Relaxed surfaces of As2F2Ba3Ca (P21)

Miller indices refer to the conventional cell with roughly a = 7.1 Å, b = 8.2 Å, c = 14.8 Å, beta = 99.8°. A slab's termination, or an adsorbate's site, needn't be the most stable one. Unless it was free, the lattice is the bulk crystal's, which may come from another functional.

A (104) slab (32 As, 48 Ba, 16 Ca and 32 F atoms), relaxed in r2SCAN+rVV10 with the first 64 atoms held:
128
Lattice="8.2844 0 0 0 34.0199 0 0 0 26.6061" pbc="T T F"
As 4.555 25.433 10.916
F 5.48 5.23 11.031
As 7.922 17.173 11.019
F 6.945 30.597 11.088
As 7.823 0.139 11.179
F 6.827 13.478 11.207
As 4.562 8.9 11.253
F 5.578 21.834 11.273
Ba 7.422 23.827 11.367
Ba 6.346 28.106 11.397
Ba 5.038 32.412 11.382
Ba 6.062 2.772 11.531
Ba 7.322 7.112 11.529
Ba 5.071 15.561 11.524
Ca 6.058 19.591 11.471
Ca 6.401 11.261 11.618
Ca 2.259 18.475 11.972
Ca 1.916 10.145 12.119
Ba 0.929 14.175 12.066
Ba 3.179 22.625 12.062
Ba 1.92 26.965 12.06
Ba 2.204 1.631 12.193
Ba 3.28 5.91 12.224
Ba 0.896 31.345 12.209
F 1.436 7.903 12.317
As 0.42 20.837 12.338
F 2.685 16.259 12.383
As 3.681 29.598 12.412
F 2.803 33.16 12.502
As 3.78 12.564 12.571
F 1.338 24.506 12.559
As 0.412 4.304 12.674
As 4.555 19.049 13.932
As 7.922 10.789 14.035
F 5.48 32.867 14.047
F 6.945 24.213 14.104
F 6.827 7.094 14.223
As 7.823 27.775 14.195
As 4.562 2.516 14.269
F 5.578 15.45 14.289
Ba 7.422 17.443 14.383
Ba 6.346 21.722 14.413
Ba 5.038 26.028 14.397
Ba 7.322 0.728 14.545
Ba 5.071 9.178 14.54
Ca 6.058 13.208 14.487
Ba 6.062 30.408 14.547
Ca 6.401 4.878 14.634
Ca 2.259 12.092 14.988
Ca 1.916 3.762 15.135
Ba 0.929 7.792 15.082
Ba 3.179 16.241 15.077
Ba 1.92 20.581 15.075
Ba 0.896 24.961 15.225
Ba 2.204 29.267 15.209
Ba 3.28 33.546 15.239
F 1.436 1.519 15.333
F 2.685 9.875 15.399
As 0.42 14.453 15.353
As 3.681 23.214 15.427
F 2.803 26.776 15.518
As 3.78 6.18 15.587
F 1.338 18.123 15.575
As 0.412 31.94 15.69
As 7.75 23.469 8.135
As 4.702 31.901 8.116
As 7.785 6.609 8.192
Ba 6.178 0.666 8.267
F 5.492 11.729 8.311
As 4.631 15.227 8.274
Ba 6.268 9.331 8.37
Ba 5.101 4.915 8.499
F 6.823 19.791 8.521
Ca 6.402 26.008 8.496
F 5.575 28.156 8.539
Ba 7.324 30.137 8.467
Ba 7.284 13.564 8.6
Ca 6.019 17.694 8.63
Ba 5.112 21.798 8.588
Ba 1.997 33.421 8.581
F 6.886 3.103 8.796
Ba 2.124 8.172 8.813
Ca 1.934 24.773 8.813
Ca 2.205 16.503 9.061
Ba 0.898 20.689 9.056
Ba 3.215 29.2 9.082
Ba 3.255 12.493 9.222
As 3.578 2.051 9.321
Ba 0.94 3.996 9.295
F 2.744 22.713 9.274
As 0.551 27.315 9.278
F 1.383 14.423 9.364
F 1.278 31.07 9.407
F 2.868 5.799 9.534
As 3.682 19.023 9.61
As 0.445 10.763 9.69
As 4.588 12.59 16.916
As 7.824 4.33 16.996
F 7.01 17.554 17.072
F 5.525 8.93 17.242
F 5.42 26.303 17.199
F 6.886 0.64 17.332
Ba 5.082 19.357 17.311
As 7.72 21.302 17.285
As 4.693 30.058 17.328
Ba 7.397 10.86 17.384
Ba 5.04 2.664 17.55
Ca 6.348 6.85 17.546
Ba 7.357 28.173 17.524
Ba 6.266 15.181 17.793
F 2.744 20.25 17.81
Ca 6.076 32.6 17.794
Ba 0.97 1.555 18.019
Ca 1.877 5.659 17.977
Ba 3.141 9.789 18.006
Ba 6.139 23.952 18.025
F 2.681 3.562 18.085
Ba 0.959 18.438 18.107
Ba 3.182 27.236 18.139
F 1.433 29.216 18.067
Ca 2.26 31.365 18.11
Ba 2.126 14.022 18.236
As 0.489 8.126 18.332
F 1.35 11.624 18.296
Ba 2.036 22.687 18.339
As 3.643 16.744 18.414
As 0.56 25.471 18.49
As 3.608 33.904 18.471

A (10-1) slab (16 As, 24 Ba, 8 Ca and 16 F atoms), relaxed in r2SCAN+rVV10:
64
Lattice="8.2844 0 0 0 15.2253 0 0 0 28.8139" pbc="T T F"
Ba 6.355 5.602 7.531
F 1.429 12.979 8.01
As 7.68 8.286 8.482
As 0.149 3.532 8.595
Ba 7.603 11.608 8.62
Ba 1.83 6.153 8.689
Ba 0.829 0.223 8.771
F 6.894 14.116 9.056
F 2.884 9.667 9.665
Ca 5.918 2.436 9.764
Ba 3.2 12.292 9.76
As 4.531 5.008 10.176
F 5.536 11.209 10.195
As 3.744 0.468 10.262
Ba 5.056 8.416 10.332
Ca 2.247 2.892 10.782
Ca 6.341 14.439 11.245
F 1.388 6.259 11.288
Ba 0.999 8.931 11.344
As 0.498 12.474 11.539
Ba 7.407 5.145 11.911
As 7.907 1.606 11.957
F 6.987 7.925 12.115
Ca 1.939 14.857 12.532
Ba 6.106 11.124 12.862
F 2.743 2.982 13.029
Ba 3.191 5.619 13.254
As 3.657 8.94 13.285
As 4.615 13.801 13.702
Ba 5.077 1.863 13.756
F 5.553 4.648 14.019
Ba 2.243 11.631 14.169
Ba 6.385 7.807 14.645
F 1.411 14.79 14.794
Ba 0.934 2.35 15.058
As 0.473 5.637 15.112
As 7.8 10.498 15.529
Ba 7.333 13.818 15.56
F 6.885 1.231 15.785
Ba 1.963 8.314 15.952
Ca 6.081 4.581 16.282
F 2.845 11.513 16.698
As 3.764 2.606 16.857
Ba 3.265 14.293 16.902
As 4.64 6.964 17.275
Ba 5.141 10.507 17.47
F 5.531 13.179 17.526
Ca 2.199 4.999 17.569
Ca 6.389 1.32 18.032
Ba 0.914 11.022 18.481
As 7.886 3.744 18.552
F 1.394 8.228 18.619
As 0.389 14.429 18.637
Ca 1.776 1.777 19.05
Ba 7.342 7.146 19.054
F 7.027 9.771 19.148
F 2.752 5.322 19.758
Ba 4.972 3.99 20.042
Ba 5.972 13.285 20.125
As 4.291 0.681 20.219
Ba 3.461 7.83 20.193
As 3.538 11.152 20.332
F 5.571 6.459 20.804
Ba 2.213 13.836 21.283

A (001) slab (8 As, 12 Ba, 4 Ca and 8 F atoms), relaxed in r2SCAN+rVV10 with the first 13 atoms held:
32
Lattice="7.0604 0 0 0 8.2844 0 0 0 30.4432" pbc="T T F"
F 5.87 5.48 12.329
As 0.349 0.412 13.419
Ba 4.381 7.322 13.583
Ba 5.765 3.28 13.697
As 2.647 4.562 14.097
F 4.003 1.436 14.633
Ca 1.89 1.916 15.412
Ca 0.667 6.401 15.436
F 5.548 6.827 16.011
As 6.957 3.78 16.854
Ba 5.284 0.929 17.086
Ba 3.8 5.071 17.188
As 2.127 7.922 17.419
Ba 1.741 6.428 7.848
As 1.129 3.729 9.202
F 6.839 6.952 9.211
Ba 5.145 5.001 9.845
Ba 6.357 1.003 10.047
As 3.472 7.763 10.067
F 4.976 2.818 11.218
Ba 2.522 2.173 11.599
Ba 1.252 6.08 11.658
F 3.581 2.675 18.332
Ca 1.367 2.265 18.88
Ca 0.165 6.189 19.122
F 5.048 5.667 19.476
As 6.537 0.547 20.432
Ba 4.762 3.268 20.576
Ba 3.457 7.407 20.609
As 1.688 4.526 20.945
F 3.265 1.358 21.85
Ba 1.081 2.053 22.644

A (100) slab (16 As, 24 Ba, 8 Ca and 16 F atoms), relaxed in r2SCAN+rVV10 with the first 24 atoms held:
64
Lattice="8.2844 0 0 0 14.7486 0 0 0 28.7385" pbc="T T F"
As 4.562 10.871 11.983
As 7.922 14.234 12.038
As 7.823 6.976 12.149
As 4.555 2.947 12.179
F 1.436 11.168 13.41
F 2.685 0.075 13.57
Ba 7.322 10.069 13.604
Ba 5.071 13.72 13.647
Ba 5.038 6.138 13.695
F 2.803 7.484 13.728
Ba 7.422 2.392 13.752
F 1.338 3.758 13.882
F 5.48 8.579 14.857
F 6.945 4.853 15.011
Ba 0.896 6.2 15.044
Ba 3.28 9.945 14.987
Ba 3.179 2.269 15.135
Ba 0.929 13.366 15.092
F 6.827 12.262 15.168
F 5.578 1.169 15.328
As 3.681 5.361 16.589
As 0.412 9.39 16.56
As 3.78 12.852 16.701
As 0.42 1.466 16.756
Ba 1.129 7.834 7.824
Ba 3.427 11.561 8.177
F 7.241 6.91 8.255
Ba 3.243 3.312 8.528
F 5.714 10.941 8.52
F 5.605 2.742 8.582
Ba 0.75 14.532 8.578
F 6.647 14.192 8.726
As 3.571 6.572 9.276
As 0.654 10.696 9.369
Ba 6.499 4.929 9.828
As 3.634 14.181 9.786
As 0.493 2.688 9.867
Ba 6.109 8.733 9.852
Ca 6.37 12.442 10.134
Ca 6.051 1.187 10.158
Ba 2.242 8.651 11.453
Ca 1.927 12.312 11.521
Ca 2.246 1.096 11.646
Ba 1.937 4.878 11.61
Ba 6.079 7.46 17.128
Ca 6.388 11.242 17.093
Ca 6.07 0.025 17.217
Ba 6.384 3.687 17.285
Ca 1.909 11.15 18.58
Ca 2.228 14.645 18.604
Ba 1.967 3.604 18.887
Ba 2.357 7.409 18.911
As 4.635 9.65 18.872
As 7.776 12.906 18.953
As 4.797 1.641 19.37
As 7.713 5.766 19.463
F 2.505 12.894 20.013
F 1.572 1.397 20.219
Ba 7.385 9.025 20.211
F 1.463 9.595 20.156
Ba 4.892 12.554 20.161
F 3.099 5.428 20.484
Ba 7.569 0.776 20.562
Ba 5.271 4.504 20.914

A (001) slab (8 As, 12 Ba, 4 Ca and 8 F atoms), relaxed in r2SCAN+rVV10:
32
Lattice="7.0604 0 0 0 8.2844 0 0 0 30.0402" pbc="T T F"
Ba 6.238 0.937 7.982
As 3.655 7.752 8.282
F 5.218 2.862 9.085
Ba 2.683 2.316 9.298
Ba 1.105 6.14 9.468
As 0.514 0.511 11.022
F 6.32 5.659 11.33
Ba 4.315 7.338 11.526
Ba 5.772 3.207 11.671
As 2.626 4.485 11.729
F 4.118 1.423 12.773
Ca 1.917 1.88 13.229
Ca 0.545 6.243 13.167
F 5.517 6.827 13.917
As 7.05 3.688 14.832
Ba 3.758 5.001 14.921
Ba 5.327 0.859 15.119
As 2.034 7.83 15.208
F 3.567 2.685 16.123
Ca 0.107 6.022 16.811
Ca 1.479 2.101 16.874
F 4.966 5.565 17.268
As 6.458 0.342 18.311
Ba 3.312 7.35 18.369
Ba 4.769 3.196 18.514
F 2.764 1.517 18.71
As 1.509 4.653 19.018
Ba 0.918 1.998 20.572
Ba 6.401 6.458 20.742
F 3.866 7.004 20.956
As 5.429 3.61 21.758
Ba 2.846 5.079 22.059

A (10-1) slab (16 As, 24 Ba, 8 Ca and 16 F atoms), relaxed in r2SCAN+rVV10:
64
Lattice="8.2844 0 0 0 15.2253 0 0 0 28.9205" pbc="T T F"
Ca 6.594 12.505 7.941
Ba 1.04 6.612 7.993
F 1.461 4.029 8.062
As 0.216 10.373 8.15
F 7.217 5.452 8.683
Ba 7.641 2.788 8.843
As 7.876 14.823 8.888
Ca 1.721 12.785 9.015
Ba 5.876 8.974 9.227
As 3.532 6.738 9.841
As 4.493 11.893 9.932
F 2.866 0.817 10.04
Ba 3.086 3.371 9.989
F 5.567 2.659 10.637
Ba 2.106 9.543 10.555
Ba 5.116 15.031 10.614
Ba 6.283 5.617 11.134
F 1.399 12.541 11.278
As 0.467 3.464 11.841
Ba 0.995 0.124 11.869
Ba 7.251 11.712 11.913
As 7.659 8.362 11.995
F 6.873 14.323 12.483
Ba 1.874 6.209 12.55
Ca 6.106 2.503 13.042
F 2.769 9.433 13.149
Ba 3.217 12.195 13.227
As 3.867 0.442 13.637
F 5.427 11.01 13.791
As 4.592 4.865 13.926
Ba 5.016 8.299 13.929
Ca 2.316 2.819 14.221
Ca 6.458 14.512 14.7
Ba 0.874 9.033 14.992
As 0.45 12.466 14.994
F 1.285 6.322 15.13
As 8.009 1.665 15.283
Ba 7.36 5.136 15.694
F 6.911 7.898 15.771
Ca 1.963 14.829 15.879
F 2.731 3.009 16.437
Ba 6.016 11.122 16.37
As 3.517 8.969 16.926
Ba 3.109 5.619 17.007
Ba 5.137 1.982 17.051
As 4.609 13.868 17.08
F 5.541 4.79 17.643
Ba 2.141 11.714 17.786
Ba 0.974 2.3 18.306
F 1.424 14.672 18.284
Ba 6.248 7.789 18.365
F 7.008 1.289 18.881
Ba 7.228 13.96 18.931
As 0.35 5.439 18.989
As 7.674 10.594 19.079
Ba 1.734 8.357 19.693
Ca 5.863 4.546 19.905
As 3.734 2.508 20.033
Ba 3.499 14.544 20.078
F 3.075 11.88 20.237
As 4.358 6.959 20.77
Ba 5.182 10.719 20.927
F 5.604 13.303 20.859
Ca 2.452 4.826 20.98

A (001) slab (8 As, 12 Ba, 4 Ca and 8 F atoms), relaxed in r2SCAN+rVV10 with the first 13 atoms held:
32
Lattice="7.0604 0 0 0 8.2844 0 0 0 30.308" pbc="T T F"
As 6.438 0.42 12.641
Ba 3.319 7.422 13.04
Ba 4.703 3.179 13.155
As 1.675 4.555 13.319
F 3.214 1.338 14.408
Ba 6.524 6.346 14.896
Ba 0.778 1.92 15.007
F 4.14 6.945 15.68
As 5.608 3.681 16.45
Ba 2.624 5.038 16.721
Ba 3.942 0.896 17.013
As 0.958 7.823 17.283
F 2.426 2.803 18.054
Ca 0.43 6.303 7.974
F 5.515 7.005 8.388
As 6.98 3.861 9.202
Ba 5.159 0.994 9.51
Ba 3.886 5.068 9.613
As 2.101 7.776 9.754
F 3.578 2.684 10.758
Ca 1.377 2.167 11.018
Ca 0.159 6.044 11.339
F 5.039 5.563 11.978
Ba 0.018 2.212 18.806
Ba 5.8 6.065 19.006
F 3.331 5.412 19.295
As 4.86 0.518 20.467
Ba 1.974 7.224 20.564
Ba 3.137 3.229 20.687
As 0.112 4.469 21.332
F 1.429 1.259 21.456
Ca 6.603 1.901 22.256

A (10-1) slab (24 As, 36 Ba, 12 Ca and 24 F atoms), relaxed in r2SCAN+rVV10 with the first 42 atoms held:
96
Lattice="8.2844 0 0 0 15.2253 0 0 0 35.5528" pbc="T T F"
Ba 3.179 5.547 13.5
As 4.562 13.865 13.505
Ba 5.071 1.934 13.683
Ba 2.204 11.686 14.095
F 5.578 4.657 14.175
F 1.436 14.781 14.639
Ba 6.346 7.751 14.719
Ba 0.929 2.279 15.131
As 0.42 5.573 15.309
Ba 7.322 13.891 15.314
As 7.823 10.476 15.433
F 6.827 1.332 15.703
Ba 1.92 8.25 15.94
Ca 6.058 4.544 16.423
F 2.803 11.649 16.605
Ba 3.28 14.414 16.6
As 3.78 2.557 16.796
F 5.48 13.139 17.108
Ba 5.038 10.436 17.191
As 4.555 6.906 17.3
Ca 2.259 4.886 17.598
Ca 6.401 1.433 17.955
As 0.412 14.638 18.253
F 1.338 8.405 18.444
Ba 0.896 11.108 18.362
As 7.922 3.762 18.756
F 6.945 9.895 18.948
Ba 7.422 7.131 18.952
Ca 1.916 1.775 19.129
Ba 6.062 13.294 19.612
F 2.685 4.987 19.85
As 3.681 11.068 20.12
As 4.562 0.745 20.244
Ba 3.179 7.653 20.239
Ba 5.071 4.04 20.422
Ba 2.204 13.793 20.834
F 5.578 6.763 20.914
F 1.436 1.662 21.378
Ba 6.346 9.858 21.458
Ba 0.929 4.385 21.87
As 0.42 7.68 22.048
Ba 7.322 0.772 22.053
Ba 6.339 5.66 7.606
F 1.399 12.98 7.962
As 0.156 3.605 8.597
As 7.668 8.318 8.576
Ba 7.562 11.618 8.589
Ba 0.825 0.267 8.662
Ba 1.837 6.229 8.803
F 6.9 14.148 8.957
F 2.867 9.603 9.741
Ba 3.153 12.282 9.716
Ca 5.927 2.486 9.751
As 3.727 0.521 10.118
F 5.485 11.234 10.155
As 4.537 5.025 10.305
Ba 5.044 8.387 10.436
Ca 2.238 2.933 10.765
Ca 6.309 14.476 11.125
F 1.391 6.262 11.417
Ba 0.979 8.941 11.451
As 0.455 12.504 11.486
As 7.893 1.615 11.93
Ba 7.42 5.133 11.998
F 6.99 7.851 12.202
Ca 1.932 14.905 12.39
Ba 6.074 11.154 12.799
F 2.691 2.978 13.034
As 3.681 8.965 13.369
As 7.823 12.579 22.183
F 6.833 3.341 22.518
Ba 1.931 10.39 22.754
Ca 6.074 6.639 23.163
F 2.848 13.693 23.35
Ba 3.278 1.186 23.555
As 3.751 4.704 23.622
F 5.533 0.056 24.136
As 4.597 9.04 24.067
Ba 5.121 12.604 24.102
Ca 2.167 7.068 24.428
Ca 6.381 3.386 24.787
Ba 0.902 13.157 25.117
As 0.395 1.294 25.248
As 7.869 5.798 25.435
F 1.343 10.31 25.397
Ca 1.785 3.833 25.801
Ba 7.296 9.262 25.837
F 7.009 11.941 25.812
F 2.758 7.396 26.596
Ba 5.979 0.09 26.749
Ba 4.967 6.052 26.89
As 4.298 2.713 26.956
Ba 3.419 9.926 26.964
As 3.525 13.226 26.977
F 5.542 8.564 27.591
Ba 2.197 0.659 27.946
